Relaxed structures from a DFT study of interstitial F at the (211) twin boundary in C11b WSi2

They can include metastable forms and reference structures, such as a clean host or a free molecule. Learned potentials proposed many of the starting structures, and made any amorphous part.

A periodic cell (FSi108W54), relaxed in r2SCAN with the first 27 atoms held:
163
Lattice="9.3358 3.9674 0 -2.8725 7.9348 0 0 0 25.8618" pbc="T T T"
W 0.801 2.884 0
Si 3.208 4.11 0
Si 0.976 5.38 0
Si 8.158 5.38 0
W 2.955 6.852 0
Si -1.82 8.077 0
Si 5.362 8.077 0
Si 3.13 9.347 0
W 5.109 10.819 0
Si 2.856 1.69 1.214
Si 5.011 5.657 1.214
Si 7.165 9.625 1.214
W 5.042 3.079 1.57
W 0.015 7.047 1.57
W 7.197 7.046 1.57
Si 0.013 4.447 1.991
Si 7.195 4.447 1.991
Si 2.168 8.414 1.991
Si 0.013 4.447 23.871
Si 7.195 4.447 23.871
Si 2.168 8.414 23.871
W 5.042 3.079 24.292
W 0.015 7.047 24.292
W 7.197 7.046 24.292
Si 2.856 1.69 24.648
Si 5.011 5.657 24.648
Si 7.165 9.625 24.648
Si 0.036 1.906 2.437
Si 2.189 5.873 2.439
Si 4.344 9.84 2.438
W 4.296 7.281 2.949
W 6.452 11.251 2.949
W 2.142 3.314 2.951
Si 4.283 4.71 3.417
Si -0.744 8.678 3.417
Si 6.438 8.678 3.414
Si 4.312 2.175 3.855
Si -0.714 6.143 3.854
Si 6.466 6.143 3.853
W -0.72 3.571 4.332
W 6.46 3.57 4.33
W 1.432 7.537 4.333
Si 1.427 4.986 4.83
Si 8.61 4.989 4.824
Si 3.582 8.953 4.827
Si 5.751 10.379 5.25
Si 1.44 2.443 5.258
Si 3.594 6.409 5.255
W 5.745 7.807 5.747
W 3.588 3.838 5.756
W -1.436 7.808 5.758
Si -1.445 5.238 6.22
Si 5.737 5.237 6.217
Si 0.708 9.205 6.224
Si 5.742 2.701 6.676
Si 0.717 6.668 6.682
Si 7.897 6.671 6.681
W 7.894 4.106 7.136
W 2.858 8.066 7.141
W 0.71 4.102 7.151
Si 0.702 1.531 7.646
Si 2.857 5.497 7.646
Si 5.022 9.475 7.625
Si 2.866 2.952 8.077
Si -2.154 6.922 8.073
Si 5.028 6.914 8.057
W 5.016 4.367 8.568
W -0.01 8.34 8.587
W 7.177 8.333 8.566
Si 2.14 9.733 9.034
Si -0.02 5.76 9.056
Si 7.168 5.766 9.05
Si 0.003 3.222 9.491
Si 7.205 3.234 9.458
Si 2.16 7.184 9.485
W 4.33 8.628 9.865
W 0.008 0.662 9.955
W 2.153 4.625 9.956
Si 4.282 6.007 10.428
Si 2.092 2.08 10.482
Si 6.415 10.005 10.455
Si 4.28 3.469 10.939
Si -0.762 7.46 10.921
Si 6.399 7.468 10.917
W -0.786 4.824 11.343
W 6.444 4.839 11.336
W 1.391 8.819 11.321
Si -0.724 2.269 11.712
Si 1.294 6.136 11.716
Si 3.641 10.263 11.663
F 3.087 7.772 12.098
W 1.341 1.084 12.939
Si 1.107 3.793 12.94
Si 8.282 3.81 12.931
Si -1.688 6.519 12.935
Si 5.534 6.487 12.907
Si 3.361 2.523 12.954
W 3.528 4.987 13
W 5.701 9.027 12.97
Si 3.501 7.624 13.724
Si -0.696 2.265 14.139
Si 1.442 6.253 14.11
Si 3.557 10.205 14.093
W 6.445 4.838 14.517
W -0.723 4.854 14.508
W 1.405 8.822 14.583
Si -0.731 7.449 14.936
Si 6.491 7.435 14.935
Si 4.29 3.469 14.955
Si 2.101 2.064 15.399
Si 6.431 9.992 15.386
Si 4.309 5.97 15.457
W 0.007 0.647 15.902
W 2.163 4.624 15.91
W 4.318 8.569 15.894
Si 0.019 3.221 16.364
Si 7.202 3.212 16.359
Si 2.142 7.166 16.417
Si 7.182 5.748 16.81
Si -0.011 5.755 16.807
Si 2.15 9.726 16.837
W 5.039 4.348 17.308
W -0.006 8.329 17.299
W 7.178 8.328 17.284
Si 2.874 2.946 17.782
Si -2.15 6.915 17.78
Si 5.036 6.913 17.794
Si 0.708 1.522 18.214
Si 2.868 5.481 18.226
Si 5.033 9.458 18.245
W 0.711 4.093 18.709
W 7.898 4.09 18.708
W 2.878 8.061 18.715
Si 5.75 2.693 19.188
Si 0.719 6.661 19.182
Si 7.904 6.662 19.179
Si -1.438 5.233 19.64
Si 5.745 5.23 19.648
Si 0.713 9.199 19.644
W 3.594 3.833 20.108
W -1.434 7.801 20.106
W 5.75 7.8 20.107
Si 1.443 2.438 20.604
Si 3.6 6.403 20.611
Si 5.755 10.374 20.609
Si 1.431 4.98 21.033
Si 8.613 4.981 21.032
Si 3.586 8.948 21.04
W -0.719 3.566 21.527
W 6.465 3.566 21.531
W 1.437 7.534 21.527
Si 4.315 2.171 22.009
Si -0.712 6.139 22.008
Si 6.471 6.138 22.011
Si 4.285 4.707 22.446
Si -0.742 8.675 22.444
Si 6.441 8.675 22.446
W 2.143 3.311 22.91
W 4.299 7.279 22.911
W 6.453 11.247 22.911
Si 0.036 1.904 23.424
Si 2.19 5.871 23.425
Si 4.346 9.838 23.428

A periodic cell (FSi108W54), relaxed in r2SCAN with the first 27 atoms held:
163
Lattice="9.3358 3.9674 0 -2.8725 7.9348 0 0 0 25.8618" pbc="T T T"
W 0.801 2.884 0
Si 3.208 4.11 0
Si 0.976 5.38 0
Si 8.158 5.38 0
W 2.955 6.852 0
Si -1.82 8.077 0
Si 5.362 8.077 0
Si 3.13 9.347 0
W 5.109 10.819 0
Si 2.856 1.69 1.214
Si 5.011 5.657 1.214
Si 7.165 9.625 1.214
W 5.042 3.079 1.57
W 0.015 7.047 1.57
W 7.197 7.046 1.57
Si 0.013 4.447 1.991
Si 7.195 4.447 1.991
Si 2.168 8.414 1.991
Si 0.013 4.447 23.871
Si 7.195 4.447 23.871
Si 2.168 8.414 23.871
W 5.042 3.079 24.292
W 0.015 7.047 24.292
W 7.197 7.046 24.292
Si 2.856 1.69 24.648
Si 5.011 5.657 24.648
Si 7.165 9.625 24.648
Si 0.037 1.901 2.435
Si 2.192 5.869 2.434
Si 4.345 9.837 2.437
W 2.144 3.31 2.949
W 4.298 7.277 2.95
W 6.453 11.245 2.95
Si 4.286 4.705 3.417
Si -0.741 8.672 3.415
Si 6.44 8.672 3.417
Si 4.316 2.169 3.852
Si -0.711 6.135 3.852
Si 6.47 6.136 3.854
W -0.717 3.562 4.331
W 6.464 3.562 4.331
W 1.437 7.53 4.331
Si 1.433 4.977 4.822
Si 8.613 4.976 4.827
Si 3.587 8.944 4.828
Si 1.446 2.432 5.25
Si 3.599 6.401 5.256
Si 5.752 10.366 5.255
W -1.431 7.794 5.75
W 3.594 3.827 5.752
W 5.749 7.795 5.753
Si -1.438 5.223 6.215
Si 5.742 5.225 6.218
Si 0.719 9.194 6.215
Si 5.749 2.687 6.682
Si 0.724 6.656 6.678
Si 7.901 6.653 6.679
W 0.724 4.086 7.14
W 7.893 4.084 7.142
W 2.87 8.051 7.148
Si 0.719 1.509 7.629
Si 2.87 5.479 7.635
Si 5.02 9.448 7.647
Si 2.881 2.939 8.075
Si -2.147 6.901 8.067
Si 5.032 6.904 8.076
W 5.018 4.349 8.563
W 0.015 8.314 8.562
W 7.183 8.315 8.563
Si -0.002 5.749 9.036
Si 7.165 5.738 9.044
Si 2.157 9.712 9.052
Si 0.014 3.202 9.442
Si 7.211 3.209 9.492
Si 2.186 7.177 9.489
W 0.027 0.629 9.912
W 4.324 8.569 9.948
W 2.155 4.594 9.985
Si 2.13 2.036 10.459
Si 4.284 6.012 10.476
Si 6.423 9.98 10.462
Si 4.313 3.464 10.908
Si -0.725 7.434 10.892
Si 6.458 7.431 10.928
W 6.423 4.82 11.33
W -0.724 4.856 11.301
W 1.433 8.811 11.345
Si -0.694 2.207 11.642
Si 1.451 6.266 11.71
Si 3.635 10.209 11.704
Si 1.245 3.784 12.469
W 1.449 1.06 12.871
Si 3.414 2.535 12.943
W 3.467 5.037 12.904
Si -1.683 6.501 12.902
Si 5.455 6.514 12.93
Si 3.256 7.795 12.932
W 5.64 9.031 12.911
Si 8.284 3.802 13.04
F 7.992 6.506 13.254
Si 1.472 6.217 14.162
Si 3.586 10.2 14.162
Si 0.088 2.574 14.267
W 6.328 4.787 14.514
W 1.428 8.808 14.525
W -0.715 4.944 14.566
Si 4.293 3.498 14.943
Si -0.717 7.456 14.917
Si 6.399 7.486 14.96
Si 4.253 6.031 15.416
Si 6.432 10.01 15.382
Si 2.22 2.047 15.468
W 0 0.667 15.878
W 2.162 4.62 15.931
W 4.317 8.59 15.915
Si 7.19 3.234 16.362
Si 2.177 7.192 16.377
Si -0.056 3.261 16.473
Si 7.161 5.759 16.745
Si -0.002 5.795 16.832
Si 2.149 9.735 16.82
W 5.022 4.372 17.318
W -0.001 8.344 17.307
W 7.171 8.351 17.302
Si 2.877 2.963 17.809
Si -2.16 6.937 17.771
Si 5.031 6.921 17.79
Si 0.709 1.529 18.219
Si 2.864 5.502 18.224
Si 5.006 9.474 18.215
W 0.713 4.109 18.73
W 7.894 4.109 18.704
W 2.864 8.074 18.719
Si 5.745 2.707 19.184
Si 0.721 6.673 19.195
Si 7.887 6.672 19.176
Si -1.449 5.247 19.645
Si 5.737 5.243 19.64
Si 0.715 9.211 19.65
W 3.589 3.843 20.118
W -1.436 7.811 20.108
W 5.742 7.812 20.11
Si 1.439 2.445 20.61
Si 3.597 6.414 20.609
Si 5.748 10.385 20.601
Si 1.431 4.99 21.045
Si 8.608 4.989 21.03
Si 3.584 8.957 21.035
W -0.721 3.573 21.529
W 6.462 3.575 21.529
W 1.435 7.541 21.535
Si 4.314 2.178 22.01
Si -0.715 6.145 22.009
Si 6.467 6.145 22.007
Si 4.285 4.714 22.448
Si -0.744 8.68 22.446
Si 6.437 8.681 22.444
W 2.143 3.316 22.915
W 4.298 7.284 22.914
W 6.451 11.251 22.911
Si 0.034 1.906 23.423
Si 2.191 5.874 23.427
Si 4.344 9.842 23.424

A periodic cell (FSi108W54), relaxed in r2SCAN with the first 27 atoms held:
163
Lattice="9.3358 3.9674 0 -2.8725 7.9348 0 0 0 25.8618" pbc="T T T"
W 0.801 2.884 0
Si 3.208 4.11 0
Si 0.976 5.38 0
Si 8.158 5.38 0
W 2.955 6.852 0
Si -1.82 8.077 0
Si 5.362 8.077 0
Si 3.13 9.347 0
W 5.109 10.819 0
Si 2.856 1.69 1.214
Si 5.011 5.657 1.214
Si 7.165 9.625 1.214
W 5.042 3.079 1.57
W 0.015 7.047 1.57
W 7.197 7.046 1.57
Si 0.013 4.447 1.991
Si 7.195 4.447 1.991
Si 2.168 8.414 1.991
Si 0.013 4.447 23.871
Si 7.195 4.447 23.871
Si 2.168 8.414 23.871
W 5.042 3.079 24.292
W 0.015 7.047 24.292
W 7.197 7.046 24.292
Si 2.856 1.69 24.648
Si 5.011 5.657 24.648
Si 7.165 9.625 24.648
Si 0.036 1.903 2.437
Si 2.191 5.871 2.434
Si 4.344 9.839 2.438
W 2.143 3.312 2.951
W 4.298 7.28 2.951
W 6.451 11.247 2.952
Si 4.285 4.708 3.416
Si -0.743 8.675 3.416
Si 6.438 8.676 3.417
Si 4.316 2.172 3.851
Si -0.713 6.139 3.853
Si 6.468 6.14 3.854
W -0.719 3.567 4.336
W 6.461 3.567 4.335
W 1.437 7.534 4.332
Si 1.431 4.981 4.822
Si 8.611 4.981 4.829
Si 3.585 8.95 4.83
Si 1.444 2.437 5.251
Si 3.599 6.408 5.252
Si 5.75 10.373 5.258
W 3.594 3.834 5.755
W -1.435 7.801 5.753
W 5.745 7.802 5.756
Si -1.444 5.234 6.218
Si 5.742 5.235 6.221
Si 0.717 9.199 6.214
Si 5.747 2.696 6.683
Si 0.722 6.662 6.673
Si 7.898 6.662 6.68
W 0.722 4.095 7.147
W 7.891 4.095 7.153
W 2.868 8.06 7.154
Si 0.711 1.516 7.636
Si 2.876 5.492 7.617
Si 5.015 9.459 7.648
Si 2.879 2.947 8.068
Si -2.155 6.915 8.08
Si 5.029 6.917 8.082
W 5.021 4.363 8.578
W 0.01 8.318 8.554
W 7.173 8.331 8.562
Si -0.007 5.76 9.025
Si 7.167 5.757 9.054
Si 2.152 9.718 9.052
Si -0.015 3.201 9.445
Si 7.198 3.223 9.498
Si 2.172 7.182 9.504
W 0.005 0.659 9.952
W 2.161 4.603 9.968
W 4.313 8.584 9.959
Si 2.152 2.005 10.405
Si 4.274 6.027 10.476
Si 6.407 10.002 10.463
Si 4.333 3.47 10.926
Si -0.74 7.439 10.907
Si 6.447 7.452 10.926
W -0.752 4.858 11.277
W 1.415 8.808 11.345
W 6.455 4.857 11.353
Si 3.609 10.202 11.722
Si -0.716 2.288 11.752
Si 1.399 6.24 11.769
Si 1.343 3.659 12.138
W 1.368 1.022 12.861
Si 8.284 3.796 12.922
W 3.542 5.062 12.891
Si -1.67 6.493 12.907
Si 5.489 6.521 12.926
Si 3.25 7.78 12.933
W 5.646 9.022 12.922
Si 3.375 2.522 12.955
F 0.926 3.808 13.764
Si 8.47 6.139 14.145
Si 3.579 10.206 14.149
Si 1.48 6.298 14.199
W 6.389 4.827 14.519
W -0.77 4.855 14.542
W 1.41 8.809 14.526
Si 4.239 3.504 14.945
Si -0.752 7.439 14.923
Si 6.413 7.462 14.941
Si 2.122 2.042 15.434
Si 4.255 6.04 15.407
Si 6.396 10.017 15.38
W -0.007 0.66 15.906
W 4.311 8.599 15.907
W 2.17 4.663 15.996
Si 0 3.219 16.377
Si 7.179 3.224 16.371
Si 2.172 7.204 16.404
Si -0.02 5.768 16.828
Si 7.156 5.762 16.806
Si 2.136 9.735 16.812
W 5.017 4.367 17.296
W -0.017 8.336 17.294
W 7.166 8.342 17.274
Si 2.868 2.949 17.804
Si -2.166 6.922 17.785
Si 5.023 6.924 17.789
Si 0.697 1.531 18.217
Si 2.862 5.509 18.237
Si 5.006 9.468 18.216
W 0.699 4.101 18.721
W 7.887 4.104 18.711
W 2.863 8.076 18.726
Si 5.739 2.705 19.181
Si 0.711 6.67 19.186
Si 7.894 6.67 19.18
Si -1.45 5.239 19.638
Si 5.732 5.24 19.642
Si 0.707 9.206 19.645
W 3.587 3.841 20.114
W -1.442 7.807 20.106
W 5.742 7.809 20.104
Si 1.436 2.443 20.607
Si 3.594 6.413 20.612
Si 5.746 10.38 20.603
Si 1.426 4.987 21.035
Si 8.606 4.987 21.032
Si 3.58 8.958 21.038
W -0.724 3.571 21.529
W 6.46 3.572 21.53
W 1.432 7.539 21.532
Si 4.31 2.176 22.009
Si -0.717 6.143 22.007
Si 6.466 6.143 22.008
Si 4.282 4.711 22.447
Si -0.745 8.678 22.445
Si 6.437 8.679 22.444
W 2.14 3.314 22.913
W 4.297 7.283 22.913
W 6.45 11.249 22.91
Si 0.034 1.906 23.422
Si 2.189 5.873 23.424
Si 4.344 9.841 23.424

A periodic cell (FSi108W54), relaxed in r2SCAN with the first 27 atoms held:
163
Lattice="9.3358 3.9674 0 -2.8725 7.9348 0 0 0 25.8618" pbc="T T T"
W 0.801 2.884 0
Si 3.208 4.11 0
Si 0.976 5.38 0
Si 8.158 5.38 0
W 2.955 6.852 0
Si -1.82 8.077 0
Si 5.362 8.077 0
Si 3.13 9.347 0
W 5.109 10.819 0
Si 2.856 1.69 1.214
Si 5.011 5.657 1.214
Si 7.165 9.625 1.214
W 5.042 3.079 1.57
W 0.015 7.047 1.57
W 7.197 7.046 1.57
Si 0.013 4.447 1.991
Si 7.195 4.447 1.991
Si 2.168 8.414 1.991
Si 0.013 4.447 23.871
Si 7.195 4.447 23.871
Si 2.168 8.414 23.871
W 5.042 3.079 24.292
W 0.015 7.047 24.292
W 7.197 7.046 24.292
Si 2.856 1.69 24.648
Si 5.011 5.657 24.648
Si 7.165 9.625 24.648
Si 0.036 1.904 2.438
Si 2.19 5.871 2.437
Si 4.345 9.84 2.437
W 2.143 3.313 2.951
W 4.298 7.28 2.951
W 6.453 11.248 2.952
Si 4.284 4.709 3.416
Si -0.743 8.676 3.417
Si 6.439 8.676 3.417
Si 4.314 2.173 3.853
Si -0.712 6.14 3.854
Si 6.469 6.141 3.854
W -0.72 3.568 4.333
W 6.462 3.569 4.331
W 1.436 7.534 4.333
Si 1.43 4.982 4.828
Si 8.611 4.984 4.829
Si 3.585 8.951 4.826
Si 1.441 2.439 5.256
Si 3.597 6.406 5.254
Si 5.75 10.376 5.256
W 3.592 3.834 5.755
W -1.432 7.804 5.757
W 5.745 7.804 5.757
Si -1.441 5.234 6.219
Si 5.739 5.235 6.22
Si 0.716 9.2 6.213
Si 5.747 2.699 6.678
Si 0.72 6.664 6.683
Si 7.9 6.667 6.684
W 0.713 4.094 7.146
W 7.891 4.098 7.142
W 2.87 8.064 7.145
Si 0.709 1.527 7.647
Si 2.868 5.487 7.643
Si 5.017 9.461 7.641
Si 2.876 2.939 8.075
Si -2.158 6.92 8.069
Si 5.029 6.919 8.076
W 5.028 4.361 8.569
W 0.001 8.329 8.571
W 7.176 8.334 8.575
Si 0.001 5.75 9.041
Si 7.16 5.766 9.048
Si 2.15 9.731 9.028
Si 0.025 3.225 9.493
Si 7.198 3.231 9.484
Si 2.19 7.18 9.475
W -0.018 0.66 9.932
W 2.175 4.596 9.937
W 4.319 8.586 9.963
Si 2.128 2.026 10.541
Si 4.275 6.016 10.461
Si 6.405 9.995 10.464
Si -0.827 7.426 10.817
Si 4.304 3.462 10.926
Si 6.449 7.459 10.93
W 6.433 4.863 11.347
W 1.546 8.822 11.312
W -0.733 4.889 11.352
Si -0.737 2.29 11.685
Si 1.512 6.19 11.661
Si 3.636 10.227 11.697
W 1.128 1.166 12.931
Si 3.269 2.568 12.931
Si 1.049 3.841 12.931
Si 8.229 3.841 12.931
W 3.501 5.032 12.931
Si 5.496 6.513 12.931
Si -1.732 6.559 12.931
Si 3.316 7.756 12.929
F 0.328 8.043 12.932
W 5.653 9.019 12.931
Si -0.737 2.29 14.177
Si 1.512 6.19 14.201
Si 3.636 10.227 14.165
W -0.733 4.888 14.51
W 6.433 4.863 14.515
W 1.547 8.822 14.55
Si 4.304 3.462 14.937
Si 6.449 7.459 14.932
Si -0.828 7.425 15.045
Si 2.127 2.026 15.32
Si 4.274 6.016 15.401
Si 6.405 9.995 15.398
W -0.018 0.66 15.93
W 2.174 4.595 15.925
W 4.319 8.586 15.9
Si 0.024 3.224 16.369
Si 7.198 3.231 16.379
Si 2.19 7.18 16.387
Si 0.001 5.75 16.821
Si 7.16 5.766 16.814
Si 2.15 9.731 16.834
W 5.027 4.361 17.292
W 0.001 8.328 17.29
W 7.176 8.333 17.287
Si 2.876 2.939 17.787
Si -2.158 6.92 17.793
Si 5.029 6.919 17.786
Si 0.708 1.526 18.215
Si 2.867 5.487 18.219
Si 5.017 9.461 18.221
W 0.713 4.094 18.716
W 7.891 4.098 18.72
W 2.869 8.064 18.717
Si 5.747 2.699 19.184
Si 0.72 6.664 19.179
Si 7.9 6.667 19.178
Si -1.441 5.234 19.643
Si 5.739 5.235 19.643
Si 0.717 9.2 19.649
W 3.592 3.834 20.107
W -1.432 7.804 20.105
W 5.745 7.804 20.105
Si 1.442 2.439 20.605
Si 3.597 6.406 20.608
Si 5.75 10.376 20.605
Si 1.43 4.983 21.034
Si 8.611 4.984 21.033
Si 3.585 8.951 21.036
W -0.72 3.568 21.529
W 6.462 3.569 21.532
W 1.436 7.535 21.529
Si 4.314 2.173 22.009
Si -0.712 6.14 22.008
Si 6.469 6.141 22.008
Si 4.284 4.709 22.446
Si -0.743 8.676 22.445
Si 6.439 8.676 22.445
W 2.143 3.313 22.911
W 4.298 7.28 22.911
W 6.453 11.248 22.91
Si 0.036 1.904 23.424
Si 2.191 5.871 23.425
Si 4.345 9.84 23.425

A slab (FSi108W54), relaxed in r2SCAN with the first 27 atoms held:
163
Lattice="9.3358 3.9674 0 -2.8725 7.9348 0 0 0 38.05" pbc="T T F"
Si 0.029 4.459 16.328
Si 7.211 4.459 16.328
Si 2.183 8.426 16.328
W 5.057 3.091 16.752
W 0.03 7.058 16.752
W 7.212 7.058 16.752
Si 2.868 1.698 17.099
Si 5.023 5.665 17.099
Si 7.177 9.633 17.099
W 0.805 2.892 18.322
Si 3.208 4.113 18.301
Si 0.98 5.388 18.327
Si 8.161 5.387 18.327
W 2.959 6.859 18.322
Si -1.819 8.081 18.301
Si 5.363 8.081 18.301
Si 3.134 9.355 18.327
W 5.113 10.826 18.322
Si 2.838 1.694 19.545
Si 4.993 5.662 19.545
Si 7.147 9.629 19.545
W 5.024 3.082 19.888
W -0.003 7.05 19.888
W 7.179 7.05 19.888
Si 0.002 4.45 20.311
Si 7.183 4.449 20.311
Si 2.156 8.417 20.311
F 1.137 9.183 5.026
Si 1.316 6.241 6.539
Si 8.429 6.332 6.486
Si 3.606 10.303 6.604
W 1.366 8.812 6.875
W -0.729 4.829 7.064
W 6.473 4.816 7.064
Si 4.291 3.521 7.42
Si -0.753 7.44 7.445
Si 6.435 7.465 7.397
Si 2.179 1.999 7.835
Si 4.34 5.983 7.827
Si 6.491 9.949 7.838
W 0.02 0.661 8.368
W 2.175 4.633 8.366
W 4.303 8.595 8.355
Si 0.032 3.206 8.732
Si 2.169 7.19 8.708
Si 7.216 3.221 8.788
Si 0.01 5.771 9.277
Si 7.19 5.784 9.27
Si 2.141 9.736 9.25
W 5.039 4.361 9.771
W 0.023 8.333 9.78
W 7.19 8.332 9.781
Si 2.887 2.957 10.205
Si -2.14 6.925 10.206
Si 5.04 6.926 10.203
Si 0.735 1.539 10.65
Si 2.884 5.51 10.642
Si 5.04 9.468 10.649
W 0.738 4.107 11.155
W 7.918 4.107 11.155
W 2.897 8.076 11.153
Si 5.766 2.703 11.62
Si 0.746 6.674 11.621
Si 7.924 6.674 11.623
Si -1.419 5.251 12.09
Si 5.762 5.251 12.091
Si 0.739 9.22 12.089
W 3.61 3.85 12.564
W -1.417 7.817 12.563
W 5.765 7.814 12.566
Si 1.465 2.451 13.048
Si 3.617 6.419 13.045
Si 5.773 10.385 13.049
Si 1.45 4.996 13.472
Si 8.632 4.995 13.475
Si 3.602 8.962 13.47
W -0.697 3.581 13.981
W 6.484 3.581 13.979
W 1.455 7.549 13.981
Si 4.333 2.186 14.458
Si -0.693 6.153 14.458
Si 6.488 6.154 14.457
Si 4.302 4.723 14.888
Si -0.725 8.69 14.889
Si 6.456 8.689 14.889
W 2.159 3.326 15.371
W 4.313 7.293 15.37
W 6.468 11.26 15.371
Si 0.051 1.917 15.872
Si 2.205 5.884 15.871
Si 4.359 9.851 15.871
Si 0.022 1.909 20.77
Si 2.177 5.876 20.77
Si 4.331 9.844 20.77
W 2.129 3.316 21.281
W 4.284 7.283 21.281
W 6.438 11.251 21.281
Si 4.27 4.712 21.751
Si -0.756 8.679 21.751
Si 6.425 8.679 21.751
Si 4.302 2.175 22.185
Si -0.725 6.142 22.185
Si 6.456 6.142 22.185
W -0.733 3.57 22.658
W 6.448 3.57 22.658
W 1.421 7.538 22.658
Si 1.414 4.987 23.168
Si 8.596 4.987 23.168
Si 3.569 8.955 23.168
Si 1.431 2.442 23.59
Si 3.585 6.409 23.59
Si 5.739 10.377 23.59
W 3.579 3.84 24.089
W -1.447 7.807 24.089
W 5.734 7.807 24.089
Si -1.452 5.237 24.562
Si 5.729 5.237 24.562
Si 0.702 9.205 24.562
Si 5.73 2.697 25.029
Si 0.703 6.664 25.029
Si 7.885 6.664 25.029
W 0.7 4.098 25.479
W 7.882 4.098 25.479
W 2.855 8.065 25.479
Si 0.705 1.534 25.962
Si 2.859 5.501 25.962
Si 5.013 9.468 25.962
Si 2.861 2.95 26.434
Si -2.166 6.917 26.434
Si 5.015 6.917 26.434
W 5.014 4.353 26.901
W -0.013 8.32 26.901
W 7.168 8.32 26.901
Si -0.022 5.751 27.41
Si 7.159 5.751 27.41
Si 2.132 9.718 27.41
Si -0.023 3.208 27.859
Si 7.159 3.208 27.859
Si 2.132 7.176 27.859
W -0.021 0.644 28.269
W 2.133 4.612 28.269
W 4.288 8.579 28.269
Si 2.124 2.056 28.783
Si 4.278 6.023 28.783
Si 6.433 9.99 28.783
Si 4.303 3.45 29.323
Si -0.724 7.417 29.323
Si 6.457 7.417 29.323
W -0.749 4.875 29.694
W 6.433 4.875 29.694
W 1.406 8.843 29.694
Si -0.73 2.252 30.21
Si 1.424 6.22 30.21
Si 3.579 10.187 30.21
Si 1.366 3.741 30.641
Si 8.548 3.741 30.641
Si 3.521 7.708 30.641
W 1.394 1.098 30.997
W 3.548 5.066 30.997
W 5.702 9.033 30.997
Si 3.355 2.611 31.56
Si -1.672 6.579 31.56
Si 5.509 6.579 31.56

A slab (FSi108W54), relaxed in r2SCAN with the first 27 atoms held:
163
Lattice="9.3358 3.9674 0 -2.8725 7.9348 0 0 0 38.05" pbc="T T F"
Si 0.029 4.459 16.328
Si 7.211 4.459 16.328
Si 2.183 8.426 16.328
W 5.057 3.091 16.752
W 0.03 7.058 16.752
W 7.212 7.058 16.752
Si 2.868 1.698 17.099
Si 5.023 5.665 17.099
Si 7.177 9.633 17.099
W 0.805 2.892 18.322
Si 3.208 4.113 18.301
Si 0.98 5.388 18.327
Si 8.161 5.387 18.327
W 2.959 6.859 18.322
Si -1.819 8.081 18.301
Si 5.363 8.081 18.301
Si 3.134 9.355 18.327
W 5.113 10.826 18.322
Si 2.838 1.694 19.545
Si 4.993 5.662 19.545
Si 7.147 9.629 19.545
W 5.024 3.082 19.888
W -0.003 7.05 19.888
W 7.179 7.05 19.888
Si 0.002 4.45 20.311
Si 7.183 4.449 20.311
Si 2.156 8.417 20.311
F 7.581 5.557 5.277
Si -0.709 2.343 6.514
Si 1.237 6.328 6.498
Si 3.412 10.27 6.513
W -0.709 4.799 7.05
W 6.46 4.804 7.014
W 1.419 8.792 7.061
Si 4.297 3.486 7.436
Si -0.754 7.461 7.404
Si 6.444 7.473 7.435
Si 2.183 2.018 7.846
Si 4.355 5.971 7.834
Si 6.496 9.951 7.817
W 0.007 0.681 8.347
W 2.178 4.631 8.36
W 4.32 8.602 8.362
Si 7.207 3.211 8.729
Si 2.191 7.172 8.726
Si 0.035 3.225 8.79
Si 0.008 5.78 9.261
Si 7.172 5.771 9.262
Si 2.163 9.741 9.278
W 5.041 4.365 9.791
W 0.011 8.33 9.776
W 7.193 8.332 9.777
Si 2.887 2.959 10.2
Si -2.144 6.921 10.193
Si 5.039 6.928 10.199
Si 0.732 1.533 10.644
Si 2.889 5.506 10.646
Si 5.04 9.475 10.645
W 0.737 4.108 11.152
W 7.92 4.108 11.15
W 2.892 8.074 11.155
Si 5.771 2.706 11.624
Si 0.741 6.673 11.621
Si 7.921 6.672 11.618
Si -1.419 5.252 12.092
Si 5.761 5.254 12.092
Si 0.733 9.219 12.088
W 3.606 3.849 12.566
W -1.418 7.814 12.566
W 5.764 7.817 12.566
Si 1.462 2.45 13.046
Si 3.617 6.418 13.047
Si 5.771 10.386 13.046
Si 1.45 4.996 13.474
Si 8.63 4.994 13.469
Si 3.603 8.963 13.471
W -0.697 3.581 13.979
W 6.482 3.582 13.981
W 1.457 7.549 13.98
Si 4.333 2.186 14.457
Si -0.695 6.154 14.457
Si 6.488 6.154 14.458
Si 4.301 4.722 14.889
Si -0.726 8.689 14.888
Si 6.455 8.69 14.889
W 2.158 3.325 15.371
W 4.314 7.293 15.371
W 6.466 11.26 15.371
Si 0.05 1.916 15.871
Si 2.205 5.884 15.871
Si 4.359 9.851 15.871
Si 0.023 1.909 20.77
Si 2.177 5.877 20.77
Si 4.332 9.844 20.77
W 2.13 3.317 21.281
W 4.284 7.284 21.281
W 6.439 11.252 21.281
Si 4.271 4.713 21.75
Si -0.756 8.68 21.751
Si 6.426 8.68 21.751
Si 4.302 2.176 22.185
Si -0.724 6.143 22.184
Si 6.457 6.143 22.184
W -0.732 3.572 22.658
W 6.449 3.572 22.658
W 1.422 7.539 22.658
Si 1.415 4.989 23.168
Si 8.597 4.989 23.167
Si 3.57 8.957 23.168
Si 1.431 2.444 23.589
Si 3.586 6.411 23.589
Si 5.74 10.379 23.589
W 3.581 3.842 24.089
W -1.446 7.809 24.089
W 5.735 7.809 24.089
Si -1.451 5.239 24.562
Si 5.731 5.239 24.562
Si 0.704 9.207 24.562
Si 5.731 2.699 25.029
Si 0.705 6.667 25.029
Si 7.886 6.667 25.029
W 0.702 4.1 25.479
W 7.883 4.1 25.479
W 2.856 8.068 25.479
Si 0.706 1.536 25.962
Si 2.861 5.504 25.962
Si 5.015 9.471 25.962
Si 2.863 2.953 26.434
Si -2.164 6.92 26.434
Si 5.017 6.92 26.434
W 5.016 4.356 26.901
W -0.011 8.323 26.901
W 7.17 8.323 26.901
Si -0.02 5.754 27.41
Si 7.161 5.754 27.41
Si 2.134 9.722 27.41
Si -0.021 3.212 27.859
Si 7.161 3.212 27.859
Si 2.134 7.179 27.859
W -0.019 0.648 28.269
W 2.135 4.615 28.269
W 4.29 8.582 28.269
Si 2.126 2.059 28.783
Si 4.28 6.027 28.783
Si 6.435 9.994 28.783
Si 4.305 3.453 29.323
Si -0.722 7.421 29.323
Si 6.459 7.421 29.322
W -0.747 4.879 29.694
W 6.435 4.879 29.694
W 1.408 8.846 29.694
Si -0.728 2.256 30.21
Si 1.427 6.223 30.21
Si 3.581 10.191 30.21
Si 1.368 3.744 30.641
Si 8.55 3.744 30.641
Si 3.523 7.712 30.641
W 1.396 1.102 30.997
W 3.55 5.069 30.997
W 5.705 9.037 30.997
Si 3.357 2.615 31.56
Si -1.67 6.582 31.56
Si 5.511 6.582 31.56
